Relaxed structures: Fm-3m KBr(100) on P-421m AgYTe2(001)

5 cells of KBr(100) on 2 of AgYTe2(001), with [031] along [110]; the film is strained by −2.6% and −2.6% in the plane and +0.5% along its normal. The learned potential PET-MAD placed the film on the substrate, for up to three pairs of terminations. DFT then relaxed up to 6 Å on each side of the interface, with the rest of the substrate held and the rest of the film rigid, and the same atoms of each slab alone.

The interface (20 Ag, 30 Br, 30 K, 40 Te and 20 Y atoms), relaxed in r2SCAN+rVV10:
140
Lattice="7.1244 7.1244 0 -7.1244 7.1244 0 0 0 56" pbc="T T F"
Te -2.014 5.587 7.408
Te 5.11 5.587 7.408
Te -5.106 8.677 7.409
Te 2.019 8.677 7.409
Y -0.002 3.567 8.268
Y -0.002 10.691 8.268
Ag 0.001 0.004 8.77
Ag -3.565 3.57 8.762
Ag 3.559 3.57 8.762
Ag 0.001 7.128 8.77
Y -3.561 7.126 9.573
Y 3.564 7.126 9.573
Te -1.515 2.054 10.238
Te 1.514 5.077 10.239
Te -1.515 9.178 10.238
Te 1.514 12.202 10.239
Te -2.12 5.682 12.105
Te 5.004 5.682 12.105
Te -5.004 8.566 12.105
Te 2.12 8.566 12.105
Y 0 3.562 12.492
Y 0 10.687 12.492
Ag 0 0 13.429
Ag -3.562 3.562 13.429
Ag 3.562 3.562 13.429
Ag 0 7.124 13.429
Y -3.562 7.124 14.366
Y 3.562 7.124 14.366
Te -1.442 2.12 14.753
Te 1.442 5.004 14.753
Te -1.442 9.245 14.753
Te 1.442 12.129 14.753
Te -2.12 5.682 16.739
Te 5.004 5.682 16.739
Te -5.004 8.566 16.739
Te 2.12 8.566 16.739
Y 0 3.562 17.125
Y 0 10.687 17.125
Ag 0 0 18.063
Ag -3.562 3.562 18.063
Ag 3.562 3.562 18.063
Ag 0 7.124 18.063
Y -3.562 7.124 19
Y 3.562 7.124 19
Te -1.442 2.12 19.387
Te 1.442 5.004 19.387
Te -1.442 9.245 19.387
Te 1.442 12.129 19.387
Te -2.12 5.682 21.372
Te 5.004 5.682 21.372
Te -5.004 8.566 21.372
Te 2.12 8.566 21.372
Y 0 3.562 21.759
Y 0 10.687 21.759
Ag 0 0 22.696
Ag -3.562 3.562 22.696
Ag 3.562 3.562 22.696
Ag 0 7.124 22.696
Y -3.562 7.124 23.634
Y 3.562 7.124 23.634
Te -1.456 2.128 24.009
Te 1.417 5.009 24.036
Te -1.416 9.24 24.037
Te 1.456 12.119 24.011
Te 5.096 5.608 25.905
Te -5.085 8.644 25.905
Te -2.187 5.722 26.071
Te 2.198 8.532 26.072
Y -0.122 3.572 26.447
Y 0.124 10.672 26.452
Ag -7.117 7.127 27.306
Ag 0.01 7.124 27.33
Ag -3.548 10.684 27.283
Ag -3.556 3.569 27.402
Y 3.699 6.905 28.128
Y -3.693 7.345 28.129
Te 1.433 4.987 28.581
Te -1.417 9.25 28.595
Te -1.49 2.018 28.71
Te 1.497 12.23 28.712
Br -4.235 8.308 30.939
Br 4.192 5.977 30.959
K -0.024 0.025 31.454
K 1.357 4.244 31.878
K -1.427 10.037 31.884
K -2.85 5.569 32.101
K 2.768 8.725 32.072
Br -0.037 7.139 32.217
Br -1.399 2.778 32.468
Br 1.319 11.514 32.472
Br 1.472 4.307 35.325
Br -1.553 10.006 35.322
K 4.274 5.772 35.442
K -0.038 7.157 35.389
Br 7.085 7.156 35.427
K -4.356 8.542 35.446
K -1.434 2.898 35.53
Br -2.899 5.748 35.458
Br 2.821 8.569 35.453
K 1.355 11.413 35.532
K -0.032 0.042 38.726
Br -1.456 2.892 38.726
K 1.393 4.316 38.726
K -2.881 5.741 38.726
Br 4.243 5.741 38.726
Br -0.032 7.166 38.726
Br -4.306 8.591 38.726
K 2.818 8.591 38.726
K -1.456 10.016 38.726
Br 1.393 11.441 38.726
Br -0.032 0.042 42.017
K -1.456 2.892 42.017
Br 1.393 4.316 42.017
Br -2.881 5.741 42.017
K 4.243 5.741 42.017
K -0.032 7.166 42.017
K -4.306 8.591 42.017
Br 2.818 8.591 42.017
Br -1.456 10.016 42.017
K 1.393 11.441 42.017
K -0.023 0.049 45.308
Br -1.449 2.9 45.298
K 1.402 4.324 45.308
K -2.873 5.748 45.308
Br 4.25 5.75 45.298
Br -0.024 7.175 45.298
Br -4.299 8.599 45.298
K 2.827 8.598 45.308
K -1.448 10.023 45.308
Br 1.4 11.449 45.298
Br -0.03 0.05 48.601
K -1.455 2.897 48.575
Br 1.394 4.324 48.601
Br -2.88 5.749 48.601
K 4.245 5.747 48.575
K -0.03 7.171 48.575
K -4.304 8.596 48.575
Br 2.819 8.599 48.601
Br -1.455 10.024 48.601
K 1.395 11.446 48.575

The strained slab of Fm-3m KBr(100) alone (30 Br and 30 K atoms), relaxed in r2SCAN+rVV10:
60
Lattice="7.1244 7.1244 0 -7.1244 7.1244 0 0 0 30.24" pbc="T T F"
K -0.017 0.065 6.919
Br -1.446 2.916 6.898
K 1.406 4.341 6.913
K -2.869 5.767 6.94
Br 4.257 5.763 6.893
Br -0.019 7.191 6.889
Br -4.295 8.62 6.894
K 2.831 8.611 6.938
K -1.442 10.037 6.914
Br 1.408 11.468 6.898
Br -0.02 0.059 10.195
K -1.441 2.908 10.19
Br 1.405 4.336 10.193
Br -2.87 5.759 10.203
K 4.257 5.754 10.178
K -0.018 7.182 10.185
K -4.294 8.609 10.178
Br 2.832 8.607 10.202
Br -1.444 10.031 10.193
K 1.405 11.455 10.189
K -0.021 0.054 13.476
Br -1.446 2.904 13.476
K 1.404 4.329 13.476
K -2.871 5.754 13.476
Br 4.254 5.754 13.476
Br -0.021 7.178 13.476
Br -4.295 8.603 13.476
K 2.829 8.603 13.476
K -1.446 10.028 13.476
Br 1.404 11.453 13.476
Br -0.021 0.054 16.767
K -1.446 2.904 16.767
Br 1.404 4.329 16.767
Br -2.871 5.754 16.767
K 4.254 5.754 16.767
K -0.021 7.178 16.767
K -4.295 8.603 16.767
Br 2.829 8.603 16.767
Br -1.446 10.028 16.767
K 1.404 11.453 16.767
Br -1.439 2.912 20.048
Br 4.261 5.762 20.048
Br -0.014 7.187 20.048
Br -4.288 8.612 20.048
Br 1.411 11.461 20.048
K -0.012 0.061 20.058
K 1.413 4.336 20.058
K -2.862 5.761 20.058
K 2.838 8.61 20.058
K -1.437 10.035 20.058
K -1.444 2.909 23.325
K 4.256 5.759 23.325
K -0.019 7.184 23.325
K -4.294 8.608 23.325
K 1.406 11.458 23.325
Br -0.02 0.062 23.351
Br 1.405 4.337 23.351
Br -2.869 5.761 23.351
Br 2.83 8.611 23.351
Br -1.445 10.036 23.351
